Computed properties of Zr2Cu4Si3Ge (Amm2)

Zr2Cu4Si3Ge was built from ZrCu2Si2 (I4/mmm; itself a constructed crystal) by replacing 25% of the Si by Ge in an ordered pattern.

We optimised the atoms and lattice with plane-wave r2SCAN, keeping the symmetry. For comparison we relaxed it with PBEsol and the machine-learned potential MACE-MPA-0.

Computing times, on virtual CPUs of a shared AMD EPYC server
Method | k-points | One run
r2SCAN | 7×6×7 | 2.4 min on 1 CPU
PBEsol | 7×6×7 | 72 s on 1 CPU
r2SCAN+SOC | 7×6×7 | 2.2 min on 4 CPUs
MACE-MPA-0 | n/a | under 1 s on 1 CPU
One run is the wall time to compute the 10-atom cell from scratch, at fixed geometry with those k-points, plus any analysis of its bands, orbitals and charges, which differs between methods.

The density of states is a broadened average over interpolated bands, and can be 20% or more from the value at the Fermi level itself.

data_Zr2Cu4Si3Ge
_symmetry_space_group_name_H-M 'Amm2'
_symmetry_Int_Tables_number 38
_cell_length_a 5.326
_cell_length_b 5.324
_cell_length_c 10.25
_cell_angle_alpha 90
_cell_angle_beta 90
_cell_angle_gamma 90
loop_
_atom_site_label
_atom_site_fract_x
_atom_site_fract_y
_atom_site_fract_z
Ge1 0.5 0 0.1115
Si1 0 0 0.6114
Si2 0 0 0.3885
Si3 0.5 0 0.8836
Cu1 0.2441 0.2533 0.2523
Zr1 0 0 0.9984
Zr2 0.5 0 0.4976

Property | r2SCAN | PBEsol | MACE-MPA-0
Formation energy (eV/atom) | −0.456 | −0.498 | −0.445
Volume per atom (Å³) | 14.53 | 14.30 | 14.71
Bulk modulus (GPa) | n/a | 153 | 142
Density of states within 0.4 eV of E_F (states/eV per atom) | 0.25 | 0.26 | n/a
Shear modulus (GPa) | n/a | 68 | 67
Debye temperature from elasticity (K) | n/a | 431 | 430

It has no band gap in r2SCAN. With 9×9×9 k-points in place of 7×6×7, r2SCAN gives a density of states within 0.4 eV of E_F of 0.27 states/eV per atom.

At 0 K, r2SCAN finds no imaginary vibration at the zone centre.